Relaxed crystal structures

NpBC (Cmcm), relaxed in r2SCAN:
{"group": "Cmcm", "cell": {"a": 3.692, "b": 12.194, "c": 3.344}, "sites": [["Np", "4c", 0, 0.1408, 0.25], ["B", "4c", 0, 0.4631, 0.25], ["C", "4c", 0, 0.3364, 0.25]]}
